Relaxed crystal structures

Sc5Se8 (C2/m), relaxed in r2SCAN+rVV10:
{"group": "C2/m", "cell": {"a": 12.549, "b": 7.672, "c": 9.024, "beta": 132.95}, "sites": [["Sc", "2a", 0, 0, 0], ["Sc", "4h", 0, 0.2607, 0.5], ["Sc", "4i", 0.2708, 0, 0.0075], ["Se", "4i", 0.0261, 0, 0.3217], ["Se", "4i", 0.4544, 0, 0.6628], ["Se", "8j", 0.2102, 0.2401, 0.1696]]}

Sc5SbSe5 (C2/m), relaxed in r2SCAN+rVV10:
{"group": "C2/m", "cell": {"a": 12.244, "b": 5.524, "c": 7.765, "beta": 108.2}, "sites": [["Sc", "2a", 0, 0, 0], ["Sc", "4i", 0.3314, 0, 0.6543], ["Sc", "4i", 0.3335, 0, 0.1801], ["Sb", "2b", 0, 0.5, 0], ["Se", "2d", 0, 0.5, 0.5], ["Se", "4i", 0.1635, 0, 0.3351], ["Se", "4i", 0.1707, 0, 0.8377]]}

BiSc4Se3 (Pmmm), relaxed in r2SCAN+rVV10:
{"group": "Pmmm", "cell": {"a": 3.935, "b": 5.604, "c": 7.921}, "sites": [["Bi", "1a", 0, 0, 0], ["Sc", "1e", 0, 0.5, 0], ["Sc", "1g", 0, 0.5, 0.5], ["Sc", "2s", 0.5, 0, 0.2729], ["Se", "1c", 0, 0, 0.5], ["Se", "2t", 0.5, 0.5, 0.2531]]}

Sc4AsSe3 (Pmmm), relaxed in r2SCAN+rVV10:
{"group": "Pmmm", "cell": {"a": 3.852, "b": 5.435, "c": 7.719}, "sites": [["As", "1a", 0, 0, 0], ["Sc", "1e", 0, 0.5, 0], ["Sc", "1g", 0, 0.5, 0.5], ["Sc", "2s", 0.5, 0, 0.2385], ["Se", "1c", 0, 0, 0.5], ["Se", "2t", 0.5, 0.5, 0.2518]]}

NaSc3Se4 (P63/mmc), relaxed in r2SCAN+rVV10:
{"group": "P6_3/mmc", "cell": {"a": 3.871, "c": 26.466}, "sites": [["Na", "2c", "1/3", "2/3", 0.25], ["Sc", "2a", 0, 0, 0], ["Sc", "4f", "1/3", "2/3", 0.6189], ["Se", "4e", 0, 0, 0.1756], ["Se", "4f", "1/3", "2/3", 0.0591]]}

NaSc3Se4 (R-3m), relaxed in r2SCAN+rVV10:
{"group": "R-3m", "cell": {"a": 3.876, "c": 39.304}, "sites": [["Na", "3a", 0, 0, 0], ["Sc", "3b", 0, 0, 0.5], ["Sc", "6c", 0, 0, 0.2467], ["Se", "6c", 0, 0, 0.1269], ["Se", "6c", 0, 0, 0.3818]]}

ScSe (Fm-3m), relaxed in PBEsol:
{"group": "Fm-3m", "cell": {"a": 5.395}, "sites": [["Sc", "4a", 0, 0, 0], ["Se", "4b", 0.5, 0.5, 0.5]]}

Sc5AsSe5 (C2/m), relaxed in r2SCAN+rVV10:
{"group": "C2/m", "cell": {"a": 12.119, "b": 5.426, "c": 7.635, "beta": 108.35}, "sites": [["Sc", "2a", 0, 0, 0], ["Sc", "4i", 0.3377, 0, 0.6679], ["Sc", "4i", 0.3395, 0, 0.1711], ["As", "2b", 0, 0.5, 0], ["Se", "2d", 0, 0.5, 0.5], ["Se", "4i", 0.1676, 0, 0.3348], ["Se", "4i", 0.1686, 0, 0.8341]]}

KSc3Se4 (P63/mmc), relaxed in r2SCAN+rVV10:
{"group": "P6_3/mmc", "cell": {"a": 3.907, "c": 27.565}, "sites": [["K", "2c", "1/3", "2/3", 0.25], ["Sc", "2a", 0, 0, 0], ["Sc", "4f", "1/3", "2/3", 0.6132], ["Se", "4e", 0, 0, 0.1669], ["Se", "4f", "1/3", "2/3", 0.0562]]}

Sc5Se7 (C2/m), relaxed in r2SCAN+rVV10:
{"group": "C2/m", "cell": {"a": 12.568, "b": 3.73, "c": 11.589, "beta": 104.15}, "sites": [["Sc", "2a", 0, 0, 0], ["Sc", "4i", 0.1134, 0, 0.4231], ["Sc", "4i", 0.3002, 0, 0.1851], ["Se", "2d", 0, 0.5, 0.5], ["Se", "4i", 0.0384, 0, 0.785], ["Se", "4i", 0.2583, 0, 0.6462], ["Se", "4i", 0.3414, 0, 0.9498]]}

BiSc4Se3 (Pmmm), relaxed in PBEsol:
{"group": "Pmmm", "cell": {"a": 3.898, "b": 5.56, "c": 7.868}, "sites": [["Bi", "1a", 0, 0, 0], ["Sc", "1e", 0, 0.5, 0], ["Sc", "1g", 0, 0.5, 0.5], ["Sc", "2s", 0.5, 0, 0.2744], ["Se", "1c", 0, 0, 0.5], ["Se", "2t", 0.5, 0.5, 0.2524]]}
